Relaxed point defects in N2GeCd (I-42d)

Each is one defect in a periodic cell, named by the atoms that it adds and removes. Nearby atoms may have rearranged, and its site needn't be the most stable one. Unless it was free, the lattice is the bulk crystal's, which may come from another functional.

N in place of one Cd atom (Cd15Ge16N33, charge +2, atomic moments summing to 0.7 μB), loosely relaxed in r2SCAN:
64
Lattice="-9.8402 0 0 0 -9.8402 0 -4.9201 -4.9201 8.6244" pbc="T T T"
Ge -4.906 -9.849 0.022
Ge -4.902 -4.944 0.027
Cd -7.443 -2.42 0.068
N -8.902 -8.621 1.045
N -9.051 -3.682 1
N -3.947 -8.649 1.1
N -5.767 -6.179 1.109
N -0.941 -6.215 1.074
N -3.982 -3.702 1.07
N -5.82 -1.239 1.081
N -0.9 -1.202 1.08
Cd -7.343 -4.788 2.003
Cd -2.445 -9.921 2.126
Ge -9.685 -7.331 2.087
Ge -4.907 -2.475 2.14
Cd -7.443 -9.895 2.223
Ge -4.863 -7.422 2.157
Cd -2.45 -4.94 2.154
Ge -9.846 -2.442 2.175
N -8.527 -6.316 3.091
N -8.613 -11.449 3.219
N -3.697 -11.394 3.239
N -6.131 -8.308 3.2
N -3.567 -6.577 3.228
N -11.085 -3.377 3.221
N -6.089 -3.407 3.24
N -10.539 -8.249 3.655
Ge -7.354 -7.283 4.118
Ge -7.401 -2.509 4.241
Cd -4.935 -9.857 4.313
Cd -4.904 -4.989 4.291
Cd -9.84 -4.922 4.292
Ge -2.508 -2.531 4.26
Ge -12.271 -7.4 4.425
N -9.875 -8.774 4.683
N -8.565 -8.64 4.929
N -6.537 -11.071 5.315
N -3.331 -8.669 5.391
N -6.51 -6.239 5.382
N -11.365 -6.148 5.43
N -8.264 -3.737 5.358
N -3.376 -3.714 5.395
N -11.527 -11.244 5.546
Cd -9.798 -12.347 6.388
Cd -4.956 -12.304 6.424
Ge -7.475 -9.93 6.396
Ge -7.379 -4.955 6.442
Ge -12.313 -9.834 6.542
Cd -4.924 -7.412 6.464
Ge -12.292 -4.91 6.491
Cd -9.957 -7.318 6.725
N -6.239 -8.974 7.434
N -6.144 -13.877 7.498
N -13.566 -10.778 7.544
N -8.667 -10.766 7.501
N -13.542 -5.835 7.519
N -11.038 -13.856 7.551
N -11.106 -8.957 7.642
N -8.588 -5.843 7.56
Cd -12.247 -12.298 8.623
Cd -7.385 -12.333 8.565
Ge -4.995 -9.871 8.582
Cd -7.337 -7.408 8.62
Ge -4.918 -4.914 8.597

N in place of one Cd atom (Cd15Ge16N33, charge +4, atomic moments summing to 0.7 μB), loosely relaxed in r2SCAN:
64
Lattice="-9.8402 0 0 0 -9.8402 0 -4.9201 -4.9201 8.6244" pbc="T T T"
Ge -4.913 -9.838 0.023
Ge -4.924 -4.935 0.021
Cd -2.449 -2.474 0.028
Cd -7.424 -2.443 0.035
N -8.869 -8.65 0.992
N -0.934 -6.168 1.028
N -3.984 -8.639 1.128
N -5.831 -6.159 1.1
N -9.004 -3.663 1.051
N -4.009 -3.704 1.065
N -5.828 -1.243 1.059
N -0.898 -1.196 1.073
Ge -9.574 -7.246 1.857
Cd -7.371 -4.807 2.048
Cd -2.492 -9.962 2.093
Ge -4.92 -7.401 2.141
Cd -2.452 -4.91 2.14
Ge -4.928 -2.477 2.134
Cd -7.422 -9.916 2.182
Ge -9.844 -2.41 2.193
N -3.724 -11.404 3.237
N -6.165 -8.308 3.206
N -3.652 -6.502 3.204
N -8.636 -6.423 3.176
N -11.093 -3.36 3.205
N -6.137 -3.385 3.227
N -8.624 -11.398 3.259
N -10.408 -8.767 3.743
Ge -7.292 -7.225 4.135
Cd -4.966 -9.881 4.285
Cd -9.884 -4.894 4.28
Cd -4.935 -4.891 4.312
Ge -7.417 -2.496 4.266
Ge -2.503 -2.506 4.257
N -9.502 -8.856 4.464
Ge -2.694 -7.246 4.541
N -8.506 -8.685 5.146
N -8.297 -3.738 5.346
N -6.498 -11.106 5.354
N -3.396 -8.679 5.368
N -11.376 -6.162 5.409
N -6.499 -6.188 5.392
N -3.362 -3.706 5.39
N -11.505 -11.198 5.492
Cd -9.816 -12.319 6.359
Cd -4.91 -12.308 6.455
Ge -12.31 -9.831 6.504
Cd -4.98 -7.4 6.503
Ge -12.297 -4.897 6.495
Ge -7.4 -4.917 6.452
Ge -7.357 -10.072 6.557
Cd -9.958 -7.266 6.739
N -11.029 -13.86 7.527
N -6.145 -13.861 7.496
N -13.55 -10.74 7.547
N -6.226 -8.956 7.488
N -13.541 -5.855 7.5
N -8.666 -10.812 7.558
N -11.068 -8.95 7.554
N -8.581 -5.82 7.575
Cd -12.207 -12.285 8.529
Cd -7.393 -12.383 8.621
Ge -4.948 -9.803 8.585
Ge -4.931 -4.938 8.563

N in place of one Ge atom (Cd16Ge15N33, charge -1), loosely relaxed in r2SCAN:
64
Lattice="-9.8402 0 0 0 -9.8402 0 -4.9201 -4.9201 8.6244" pbc="T T T"
Cd -2.347 -7.448 0.031
Ge -4.907 -4.924 0
Cd -7.399 -7.345 0.058
N -0.784 -1.142 0.729
N -4.011 -8.61 1.041
N -8.905 -3.691 1.041
N -5.806 -6.122 1.101
N -0.889 -6.124 1.107
N -4.01 -3.677 1.063
N -5.855 -1.232 1.054
N -8.797 -8.436 1.238
Cd -2.315 -9.804 2.024
Ge -9.779 -2.382 2.032
Cd -7.423 -9.808 2.097
Ge -4.913 -7.384 2.15
Cd -2.442 -4.894 2.142
Ge -4.917 -2.441 2.127
Ge -9.761 -7.315 2.223
Cd -7.397 -4.934 2.189
N -3.641 -11.337 3.138
N -11.055 -3.256 3.14
N -8.589 -11.411 3.224
N -3.673 -6.463 3.207
N -6.13 -3.353 3.225
N -6.121 -8.275 3.256
N -11.063 -8.234 3.256
N -8.669 -6.339 3.415
Ge -2.462 -12.256 4.271
Cd -4.923 -9.87 4.292
Cd -9.831 -9.833 4.267
Ge -7.39 -7.383 4.305
Ge -2.484 -7.37 4.323
Cd -4.931 -4.94 4.292
Ge -7.357 -2.476 4.326
Cd -9.915 -4.808 4.431
N -11.378 -11.072 5.379
N -6.43 -11.12 5.427
N -8.277 -8.641 5.389
N -3.363 -8.639 5.369
N -6.453 -6.193 5.378
N -3.395 -3.651 5.351
N -11.524 -6.123 5.486
N -8.202 -3.674 5.498
Cd -4.945 -7.458 6.441
Cd -9.864 -7.381 6.424
Cd -9.853 -12.306 6.503
Ge -12.295 -9.851 6.457
Ge -7.378 -9.883 6.468
Ge -7.324 -5.012 6.511
Ge -12.459 -4.873 6.542
Cd -4.93 -12.402 6.607
N -13.535 -10.743 7.519
N -6.162 -8.979 7.543
N -11.066 -8.941 7.539
N -8.652 -5.846 7.533
N -11.133 -13.86 7.554
N -8.587 -10.787 7.576
N -13.825 -5.809 7.595
N -5.947 -14.163 7.695
N -5.025 -5.162 8.419
Ge -14.752 -9.851 8.613
Cd -7.381 -7.396 8.589
Cd -12.336 -7.339 8.57
Ge -9.869 -4.92 8.606

N in place of one Ge atom (Cd16Ge15N33, charge -3), loosely relaxed in r2SCAN:
64
Lattice="-9.8402 0 0 0 -9.8402 0 -4.9201 -4.9201 8.6244" pbc="T T T"
Cd -7.337 -7.394 0.002
Ge -9.791 -4.936 0.017
Ge -4.895 -4.914 0.003
Cd -7.408 -2.47 0.017
N -1.257 -9.247 0.115
Cd -2.508 -7.283 0.1
N -1.564 -0.531 0.577
N -4.035 -8.617 1.087
N -8.8 -8.476 1.103
N -5.779 -6.132 1.091
N -0.884 -6.132 1.103
N -8.888 -3.768 1.132
N -3.962 -3.679 1.057
N -5.784 -1.251 1.104
Cd -7.511 -9.905 1.982
Ge -9.928 -2.402 2.048
Ge -9.76 -7.398 2.141
Ge -4.936 -7.402 2.167
Cd -7.367 -4.97 2.192
Cd -2.427 -4.902 2.193
Ge -4.888 -2.481 2.164
Cd -2.551 -9.783 2.415
N -8.579 -11.471 3.227
N -6.137 -8.34 3.226
N -3.676 -6.496 3.224
N -6.095 -3.409 3.245
N -3.689 -11.45 3.298
N -11.022 -8.263 3.266
N -8.612 -6.464 3.327
N -11.056 -3.403 3.304
Cd -9.796 -9.898 4.226
Ge -12.275 -7.378 4.322
Ge -7.369 -7.443 4.288
Cd -9.833 -4.912 4.295
Ge -7.339 -2.485 4.302
Cd -4.954 -9.86 4.361
Cd -4.887 -4.958 4.371
Ge -12.28 -2.518 4.362
N -11.358 -6.147 5.343
N -11.371 -11.083 5.39
N -6.426 -11.141 5.439
N -8.261 -8.671 5.386
N -3.347 -8.638 5.363
N -6.474 -6.22 5.365
N -8.265 -3.71 5.358
N -3.347 -3.73 5.442
Cd -9.813 -12.332 6.444
Cd -9.874 -7.441 6.399
Ge -7.456 -5.024 6.39
Ge -7.339 -9.881 6.462
Ge -12.28 -9.848 6.456
Ge -12.3 -5.011 6.525
Cd -4.849 -12.395 6.611
Cd -4.875 -7.297 6.576
N -6.246 -13.874 7.406
N -11.031 -13.866 7.525
N -13.504 -10.744 7.524
N -8.607 -10.746 7.53
N -6.103 -8.973 7.527
N -8.705 -5.876 7.464
N -11.052 -8.959 7.55
N -13.452 -5.893 7.573
Cd -7.307 -7.387 8.569
Ge -9.836 -4.941 8.621

N in place of one Ge atom (Cd16Ge15N33, charge -2, atomic moments summing to 0.7 μB), loosely relaxed in r2SCAN:
64
Lattice="-9.8402 0 0 0 -9.8402 0 -4.9201 -4.9201 8.6244" pbc="T T T"
Cd -2.443 -7.383 0.023
Ge -4.915 -4.92 0.003
N -1.04 -9.692 0.445
N -1.129 -1.177 0.821
N -8.958 -3.654 1.048
N -4.042 -8.597 1.051
N -8.793 -8.427 1.054
N -5.808 -6.121 1.098
N -0.902 -6.125 1.076
N -4.028 -3.697 1.097
N -5.824 -1.222 1.098
Cd -7.482 -9.813 1.988
Ge -9.847 -2.332 2.044
Ge -9.755 -7.371 2.124
Cd -7.411 -4.917 2.138
Ge -4.937 -7.387 2.161
Cd -2.438 -4.904 2.166
Ge -4.93 -2.451 2.16
Cd -2.556 -9.771 2.281
N -11.075 -3.256 3.149
N -8.593 -11.398 3.225
N -11.037 -8.263 3.213
N -6.137 -8.309 3.246
N -3.686 -6.47 3.212
N -6.148 -3.383 3.225
N -3.722 -11.385 3.258
N -8.622 -6.411 3.311
Ge -2.471 -12.284 4.311
Cd -9.829 -9.833 4.264
Ge -12.272 -7.361 4.283
Ge -7.377 -7.39 4.292
Cd -4.912 -4.929 4.348
Cd -9.823 -4.8 4.261
Ge -7.349 -2.478 4.326
Cd -4.968 -9.853 4.394
N -3.339 -8.608 5.346
N -11.33 -6.093 5.256
N -11.379 -11.063 5.376
N -8.26 -8.649 5.374
N -6.48 -6.181 5.389
N -8.226 -3.697 5.447
N -3.342 -3.692 5.386
N -6.415 -11.182 5.488
Ge -12.305 -9.835 6.444
Cd -9.903 -7.416 6.363
Cd -9.82 -12.293 6.46
Ge -7.355 -9.883 6.453
Ge -12.284 -4.985 6.461
Ge -7.428 -5.037 6.504
Cd -4.879 -7.29 6.557
Cd -4.865 -12.579 6.794
N -11.027 -13.853 7.485
N -13.54 -10.735 7.508
N -11.06 -8.957 7.533
N -6.135 -8.946 7.498
N -13.447 -5.855 7.502
N -8.719 -5.906 7.509
N -8.597 -10.744 7.556
N -6.235 -14.157 7.793
Cd -7.475 -7.472 8.519
Cd -12.231 -12.284 8.595
Ge -4.916 -9.832 8.6
Cd -12.303 -7.339 8.563
Ge -9.865 -4.929 8.61

N in place of one Ge atom (Cd16Ge15N33, charge +2, atomic moments summing to 0.7 μB), loosely relaxed in r2SCAN:
64
Lattice="-9.8402 0 0 0 -9.8402 0 -4.9201 -4.9201 8.6244" pbc="T T T"
Cd -2.511 -7.316 0.02
Ge -0.018 -4.886 0.011
Cd -2.485 -2.464 0.026
Ge -4.945 -0.005 0.01
N -0.43 -9.642 0.345
N -9.288 -8.869 0.934
N -0.838 -0.967 0.905
N -4.02 -8.591 1.038
N -5.859 -6.159 1.052
N -0.931 -6.145 1.063
N -4.039 -3.689 1.092
N -8.968 -3.614 1.061
N -5.843 -1.212 1.102
Cd -7.456 -9.836 2.084
Ge -9.942 -7.406 2.133
Ge -4.945 -7.374 2.134
Cd -7.386 -4.9 2.115
Cd -2.598 -9.812 2.243
Cd -2.478 -4.893 2.181
Ge -4.952 -2.463 2.162
Ge -9.772 -2.363 2.16
N -8.612 -6.554 3.116
N -3.723 -11.391 3.238
N -11.112 -8.334 3.217
N -6.185 -8.314 3.179
N -3.709 -6.482 3.217
N -6.173 -3.37 3.244
N -11.072 -3.258 3.157
N -8.582 -11.355 3.293
Cd -9.753 -4.862 4.218
Ge -2.472 -12.266 4.309
Cd -4.97 -9.839 4.339
Ge -7.395 -7.405 4.278
Ge -2.478 -7.378 4.297
Cd -4.927 -4.925 4.302
Ge -7.342 -12.298 4.365
Cd -9.861 -9.831 4.369
N -11.307 -6.119 5.249
N -11.413 -11.071 5.412
N -8.272 -8.618 5.381
N -3.377 -8.606 5.387
N -6.496 -6.157 5.374
N -3.364 -3.686 5.368
N -6.433 -11.113 5.488
N -8.209 -3.696 5.493
Cd -9.854 -7.389 6.432
Ge -12.222 -4.923 6.365
Cd -9.845 -12.301 6.476
Ge -12.316 -9.834 6.479
Ge -7.385 -9.837 6.485
Cd -4.977 -7.401 6.459
Ge -7.38 -5.019 6.538
Cd -4.889 -12.376 6.575
N -13.357 -6.027 7.294
N -11.091 -13.861 7.548
N -8.632 -10.732 7.536
N -11.069 -8.931 7.53
N -13.543 -10.732 7.589
N -6.183 -8.91 7.581
N -8.637 -5.858 7.584
N -5.979 -14.047 7.87
Cd -12.326 -12.327 8.576
Ge -9.857 -9.834 8.62
Cd -12.257 -7.379 8.614

Cd in place of one N atom (Cd17Ge16N31, charge +1), loosely relaxed in r2SCAN:
64
Lattice="-9.8402 0 0 0 -9.8402 0 -4.9201 -4.9201 8.6244" pbc="T T T"
Cd -2.411 -7.402 0.042
Ge -4.948 -0.011 0.011
Cd -8.389 -8.608 1.075
N -4.05 -8.612 1.073
N -5.802 -6.092 1.082
N -0.974 -6.023 1.099
N -8.928 -3.689 1.075
N -4.004 -3.691 1.075
N -0.967 -1.351 1.054
N -5.8 -1.297 1.061
Cd -2.412 -9.818 2.101
Ge -4.951 -7.376 2.135
Cd -7.388 -4.921 2.162
Cd -2.513 -4.882 2.2
Ge -9.871 -2.513 2.166
Ge -4.886 -2.496 2.164
Ge -9.812 -7.076 2.27
Cd -7.057 -10.21 2.586
N -3.672 -11.383 3.216
N -11.043 -8.199 3.176
N -6.25 -8.247 3.19
N -3.742 -6.475 3.223
N -6.147 -3.369 3.244
N -8.677 -11.474 3.322
N -11.105 -3.358 3.269
N -8.655 -6.23 3.464
Ge -2.482 -12.289 4.333
Cd -4.866 -9.86 4.332
Cd -9.887 -9.802 4.264
Ge -7.445 -7.324 4.339
Ge -2.462 -7.347 4.255
Cd -4.943 -4.932 4.339
Ge -7.383 -2.536 4.365
Cd -9.916 -4.78 4.462
N -3.331 -8.626 5.273
N -11.396 -11.076 5.424
N -6.479 -11.066 5.352
N -8.313 -8.622 5.366
N -11.407 -6.15 5.36
N -6.486 -6.156 5.408
N -3.392 -3.682 5.408
N -8.259 -3.691 5.49
Cd -4.991 -7.53 6.292
Cd -9.782 -12.286 6.437
Ge -7.402 -9.852 6.442
Ge -12.302 -9.77 6.412
Cd -9.864 -7.371 6.431
Ge -12.364 -4.984 6.432
Cd -4.968 -12.342 6.506
Ge -7.383 -4.96 6.513
N -13.58 -6.075 7.298
N -13.598 -10.669 7.455
N -11.066 -8.934 7.531
N -6.181 -8.941 7.501
N -8.659 -5.832 7.548
N -11.165 -13.902 7.575
N -6.13 -13.943 7.593
N -8.594 -10.76 7.557
Cd -11.98 -11.943 8.181
Ge -4.89 -5.226 8.491
Ge -9.805 -9.809 8.609
Ge -4.951 -9.788 8.609
Cd -12.31 -7.38 8.602
Cd -7.425 -7.419 8.574

Cd in place of one N atom (Cd17Ge16N31, charge +3), loosely relaxed in r2SCAN:
64
Lattice="-9.8402 0 0 0 -9.8402 0 -4.9201 -4.9201 8.6244" pbc="T T T"
Ge -4.943 -9.855 0.044
Cd -2.487 -7.381 0.009
Cd -7.371 -2.471 0.041
Cd -8.149 -8.73 0.938
N -0.913 -6.147 1.042
N -4.039 -8.607 1.079
N -5.793 -6.094 1.082
N -8.955 -3.69 1.069
N -3.995 -3.688 1.092
N -5.815 -1.27 1.111
N -0.963 -1.258 1.1
Ge -4.925 -7.366 2.136
Cd -7.384 -4.913 2.13
Cd -2.495 -9.831 2.161
Ge -9.913 -7.243 2.246
Cd -2.473 -4.908 2.158
Ge -9.863 -2.497 2.161
Ge -4.892 -2.501 2.185
Cd -6.997 -10.202 2.738
N -11.076 -8.274 3.228
N -6.183 -8.248 3.215
N -3.708 -6.455 3.21
N -11.102 -3.363 3.239
N -6.159 -3.391 3.243
N -8.67 -11.462 3.296
N -3.693 -11.395 3.257
N -8.614 -6.423 3.255
Ge -2.471 -12.299 4.332
Cd -9.872 -9.844 4.314
Ge -7.409 -7.37 4.328
Ge -2.472 -7.322 4.281
Cd -9.895 -4.895 4.308
Cd -4.934 -4.933 4.319
Ge -7.401 -2.556 4.345
Cd -4.815 -9.841 4.401
N -6.51 -11.065 5.331
N -11.412 -11.076 5.44
N -8.309 -8.618 5.365
N -3.354 -8.537 5.357
N -6.498 -6.154 5.396
N -11.402 -6.136 5.387
N -8.332 -3.747 5.397
N -3.389 -3.683 5.408
Cd -9.767 -12.301 6.408
Cd -4.958 -12.298 6.441
Ge -7.4 -9.842 6.445
Ge -12.296 -9.738 6.419
Cd -9.858 -7.38 6.447
Cd -4.966 -7.432 6.407
Ge -12.334 -4.928 6.442
Ge -7.453 -4.97 6.46
N -13.598 -10.661 7.438
N -6.209 -13.866 7.503
N -8.611 -10.744 7.536
N -6.18 -8.93 7.525
N -13.54 -5.883 7.52
N -11.07 -8.915 7.551
N -8.667 -5.831 7.562
N -11.187 -13.887 7.65
Cd -11.926 -11.855 8.112
Ge -5.125 -5.16 8.427
Ge -9.799 -9.795 8.615
Ge -4.941 -9.808 8.6
Cd -7.437 -7.408 8.592

Cd in place of one N atom (Cd17Ge16N31, charge +5), loosely relaxed in r2SCAN:
64
Lattice="-9.8402 0 0 0 -9.8402 0 -4.9201 -4.9201 8.6244" pbc="T T T"
N -0.961 -6.128 1.021
N -5.747 -1.328 0.992
N -4.056 -8.604 1.062
N -5.818 -6.139 1.094
N -8.931 -3.692 1.069
N -3.998 -3.72 1.061
N -0.867 -1.152 1.078
Cd -2.598 -9.836 2.15
Cd -9.384 -9.429 2.085
Cd -7.327 -4.869 2.127
Ge -9.835 -2.526 2.147
Ge -4.881 -2.515 2.145
Ge -4.912 -7.362 2.151
Cd -2.54 -4.894 2.194
Cd -6.866 -10.033 2.388
Ge -10.075 -6.92 2.443
N -3.688 -11.411 3.227
N -8.646 -11.321 3.203
N -11.043 -8.281 3.239
N -3.672 -6.506 3.249
N -8.555 -6.404 3.236
N -11.087 -3.352 3.208
N -6.159 -3.329 3.228
N -6.141 -8.242 3.264
Ge -7.369 -12.269 4.307
Ge -7.389 -7.382 4.348
Cd -4.94 -4.915 4.283
Ge -2.475 -2.47 4.313
Cd -4.837 -9.872 4.38
Ge -2.498 -7.387 4.375
Cd -9.881 -4.814 4.387
Cd -9.88 -9.889 4.74
N -6.477 -11.036 5.367
N -8.284 -8.586 5.426
N -3.338 -8.65 5.421
N -11.364 -6.157 5.368
N -6.482 -6.13 5.372
N -3.384 -3.715 5.359
N -8.327 -3.631 5.351
N -11.453 -11.142 5.471
Cd -4.962 -7.484 6.339
Cd -4.908 -12.284 6.409
Ge -12.298 -4.919 6.408
Ge -7.451 -4.903 6.371
Cd -9.854 -12.338 6.537
Ge -12.317 -9.879 6.533
Ge -7.372 -9.842 6.484
Cd -9.865 -7.366 6.516
N -6.188 -13.833 7.447
N -8.606 -10.759 7.529
N -11.06 -8.967 7.542
N -13.485 -5.917 7.47
N -8.606 -5.788 7.514
N -11.147 -13.889 7.589
N -13.565 -10.787 7.597
N -6.157 -8.909 7.557
Ge -5.144 -5.262 8.166
Cd -7.424 -12.324 8.608
Cd -12.21 -12.241 8.557
Ge -9.824 -9.86 8.614
Ge -4.924 -9.803 8.613
Cd -12.274 -7.427 8.621
Cd -7.476 -7.408 8.555
Ge -9.842 -4.925 8.603

Cd in place of one N atom (Cd17Ge16N31, charge -1), loosely relaxed in r2SCAN:
64
Lattice="-9.8402 0 0 0 -9.8402 0 -4.9201 -4.9201 8.6244" pbc="T T T"
Ge -4.952 -9.852 0.025
Cd -2.404 -7.406 0.039
N -0.966 -1.357 1.02
Cd -8.484 -8.652 1.088
N -4.044 -8.61 1.085
N -5.789 -6.097 1.106
N -0.979 -6.009 1.091
N -8.925 -3.695 1.066
N -4 -3.695 1.077
N -5.785 -1.315 1.058
Cd -2.395 -9.819 2.103
Ge -4.929 -7.373 2.173
Cd -7.385 -4.915 2.172
Cd -2.508 -4.879 2.197
Ge -9.869 -2.507 2.152
Ge -4.884 -2.499 2.169
Ge -9.804 -7.067 2.259
Cd -7.096 -10.142 2.511
N -3.668 -11.382 3.217
N -11.041 -8.178 3.174
N -3.713 -6.451 3.239
N -8.677 -11.494 3.311
N -6.145 -8.235 3.296
N -11.11 -3.355 3.254
N -6.137 -3.373 3.255
N -8.647 -6.232 3.469
Cd -9.855 -9.8 4.227
Ge -2.473 -12.286 4.329
Cd -4.872 -9.871 4.332
Ge -7.43 -7.335 4.332
Ge -2.447 -7.341 4.264
Cd -4.946 -4.935 4.359
Ge -7.394 -2.53 4.354
Cd -9.924 -4.774 4.456
N -3.305 -8.631 5.277
N -11.382 -11.068 5.404
N -6.485 -11.081 5.363
N -8.316 -8.616 5.377
N -6.504 -6.15 5.413
N -11.394 -6.147 5.373
N -3.381 -3.678 5.407
N -8.287 -3.68 5.478
Cd -4.995 -7.541 6.263
Ge -7.406 -9.857 6.437
Ge -12.288 -9.784 6.415
Cd -9.867 -7.385 6.445
Ge -12.362 -4.981 6.439
Cd -9.798 -12.282 6.454
Cd -4.963 -12.344 6.521
Ge -7.426 -4.959 6.493
N -13.593 -6.082 7.275
N -6.179 -13.936 7.548
N -13.583 -10.676 7.459
N -6.179 -8.944 7.49
N -8.679 -5.837 7.548
N -11.153 -13.906 7.57
N -8.593 -10.76 7.563
N -11.07 -8.944 7.55
Cd -12.002 -11.978 8.252
Ge -4.917 -5.191 8.442
Ge -9.804 -9.815 8.619
Ge -4.949 -9.791 8.598
Cd -12.317 -7.365 8.605
Cd -7.436 -7.422 8.558

Cd in place of one N atom (Cd17Ge16N31, charge -3), loosely relaxed in r2SCAN:
64
Lattice="-9.8402 0 0 0 -9.8402 0 -4.9201 -4.9201 8.6244" pbc="T T T"
Cd -2.39 -7.404 0.045
Ge -4.861 -4.888 0.007
Ge -0.023 -4.912 0.015
Cd -8.612 -8.537 1.022
N -1.03 -1.422 1.006
N -5.736 -1.313 0.974
N -4.039 -8.618 1.07
N -8.927 -3.702 1.086
N -3.965 -3.684 1.077
N -5.709 -6.051 1.157
N -1.012 -6.003 1.16
Cd -2.393 -9.827 2.109
Ge -9.868 -2.49 2.147
Ge -4.878 -2.481 2.129
Ge -4.919 -7.383 2.184
Cd -7.429 -5.002 2.162
Cd -7.039 -9.997 2.329
Ge -9.929 -7.186 2.343
Cd -2.514 -4.865 2.258
N -8.622 -11.407 3.212
N -3.68 -11.379 3.212
N -6.148 -3.366 3.178
N -11.177 -8.23 3.311
N -3.729 -6.456 3.272
N -11.083 -3.325 3.29
N -6.073 -8.236 3.384
N -8.706 -6.286 3.505
Cd -9.84 -9.793 4.21
Ge -2.479 -12.265 4.333
Ge -7.429 -7.353 4.328
Cd -4.963 -4.904 4.325
Ge -7.374 -2.484 4.272
Cd -4.878 -9.897 4.375
Ge -2.546 -7.369 4.364
Cd -9.965 -4.804 4.487
N -6.469 -11.115 5.377
N -11.401 -11.031 5.391
N -8.298 -8.629 5.395
N -3.382 -8.644 5.403
N -11.455 -6.176 5.407
N -6.498 -6.139 5.376
N -8.275 -3.658 5.365
N -3.383 -3.683 5.375
Cd -5.025 -7.488 6.339
Cd -9.767 -12.22 6.375
Ge -7.384 -9.882 6.437
Cd -9.88 -7.387 6.434
Ge -7.431 -4.927 6.414
Ge -12.303 -9.812 6.487
Ge -12.354 -4.945 6.463
Cd -4.906 -12.35 6.573
N -10.91 -13.939 7.296
N -13.613 -6.005 7.329
N -6.223 -13.923 7.497
N -13.549 -10.711 7.54
N -6.156 -8.989 7.497
N -8.613 -5.859 7.497
N -8.582 -10.76 7.563
N -11.057 -8.939 7.573
Cd -11.881 -12.128 8.36
Cd -7.437 -7.459 8.503
Ge -5.003 -5.141 8.506
Cd -12.344 -7.349 8.605
Ge -9.824 -4.927 8.558

Cd in place of one N atom (Cd17Ge16N31, charge +4, atomic moments summing to 0.7 μB), loosely relaxed in r2SCAN:
64
Lattice="-9.8402 0 0 0 -9.8402 0 -4.9201 -4.9201 8.6244" pbc="T T T"
Cd -7.376 -7.384 0.026
Cd -2.488 -7.398 0.002
Ge -4.913 -4.951 0.002
N -5.748 -1.33 0.99
N -0.899 -1.194 1.048
N -4.052 -8.609 1.075
N -5.835 -6.159 1.095
N -0.958 -6.111 1.052
N -8.932 -3.692 1.066
N -4.002 -3.733 1.076
Cd -9.299 -9.411 1.931
Cd -7.335 -4.873 2.134
Ge -9.844 -2.516 2.137
Ge -4.883 -2.515 2.148
Cd -2.559 -9.831 2.153
Ge -4.91 -7.361 2.164
Cd -2.521 -4.902 2.201
Cd -6.837 -10.02 2.402
Ge -9.99 -7.01 2.382
N -3.687 -11.404 3.225
N -8.646 -11.314 3.181
N -11.088 -3.344 3.21
N -6.165 -3.327 3.233
N -11.039 -8.283 3.251
N -6.121 -8.234 3.301
N -3.673 -6.499 3.259
N -8.572 -6.363 3.29
Ge -7.388 -12.264 4.302
Cd -4.941 -4.915 4.291
Ge -2.473 -2.462 4.313
Cd -4.827 -9.869 4.399
Ge -12.32 -7.388 4.366
Ge -7.393 -7.371 4.355
Cd -9.892 -4.819 4.376
Cd -9.881 -9.873 4.631
N -6.486 -11.036 5.365
N -8.292 -8.588 5.424
N -3.323 -8.645 5.43
N -11.366 -6.153 5.377
N -6.486 -6.124 5.384
N -3.382 -3.706 5.362
N -8.341 -3.622 5.356
N -11.438 -11.125 5.452
Cd -4.967 -7.488 6.335
Cd -4.914 -12.279 6.411
Ge -12.3 -4.919 6.412
Ge -7.461 -4.895 6.372
Cd -9.874 -12.324 6.548
Ge -12.304 -9.886 6.537
Ge -7.387 -9.844 6.483
Cd -9.869 -7.376 6.51
N -6.198 -13.828 7.441
N -13.504 -5.928 7.436
N -8.608 -10.765 7.544
N -8.617 -5.787 7.511
N -11.156 -13.881 7.598
N -13.556 -10.792 7.602
N -11.061 -8.967 7.557
N -6.162 -8.918 7.551
Ge -5.13 -5.231 8.18
Ge -4.929 -9.81 8.614
Cd -12.286 -7.415 8.615
Cd -7.478 -7.41 8.56
Ge -9.844 -4.922 8.602

Cd in place of one Ge atom (Cd17Ge15N32, charge -2), loosely relaxed in r2SCAN:
64
Lattice="-9.8402 0 0 0 -9.8402 0 -4.9201 -4.9201 8.6244" pbc="T T T"
Ge -4.915 -9.841 0.006
Cd -2.469 -7.363 0.032
Cd -7.366 -2.477 0.029
N -4.031 -8.612 1.109
N -5.808 -6.147 1.077
N -0.89 -6.131 1.091
N -8.943 -3.712 1.09
N -4.028 -3.694 1.079
N -5.803 -1.23 1.106
N -8.734 -8.442 1.233
N -1.101 -1.396 1.226
Cd -7.375 -9.845 2.165
Cd -2.461 -9.842 2.169
Ge -4.925 -7.372 2.177
Ge -9.769 -7.327 2.185
Cd -7.372 -4.926 2.153
Cd -2.463 -4.917 2.151
Ge -9.905 -2.514 2.18
Ge -4.911 -2.47 2.177
N -8.63 -11.422 3.203
N -11.046 -8.262 3.203
N -3.685 -6.463 3.24
N -6.15 -3.379 3.241
N -3.711 -11.423 3.286
N -6.129 -8.257 3.281
N -8.587 -6.403 3.303
N -11.091 -3.433 3.296
Cd -9.835 -9.84 4.248
Cd -4.918 -9.836 4.306
Ge -12.272 -7.382 4.288
Ge -7.376 -7.356 4.332
Cd -9.841 -4.918 4.308
Ge -12.295 -2.483 4.331
Ge -7.4 -2.46 4.288
Cd -4.915 -4.92 4.369
N -6.5 -11.045 5.333
N -3.335 -8.631 5.337
N -11.325 -6.174 5.321
N -8.353 -3.67 5.319
N -11.379 -11.07 5.379
N -8.295 -8.609 5.38
N -6.496 -6.129 5.417
N -3.335 -3.712 5.416
Cd -4.914 -12.291 6.438
Ge -12.288 -9.833 6.444
Ge -7.386 -9.848 6.444
Ge -12.244 -4.989 6.438
Ge -7.43 -4.853 6.435
Cd -9.833 -12.294 6.465
Cd -9.841 -7.386 6.464
Cd -4.916 -7.381 6.454
N -6.313 -13.649 7.379
N -13.365 -6.014 7.395
N -11.044 -13.866 7.527
N -13.528 -10.727 7.512
N -8.612 -10.731 7.542
N -6.144 -8.956 7.51
N -11.062 -8.949 7.541
N -8.626 -5.814 7.529
Cd -4.926 -14.749 8.622
Cd -12.28 -12.289 8.585
Ge -9.837 -9.84 8.622
Ge -4.916 -9.842 8.613
Cd -7.395 -7.396 8.583
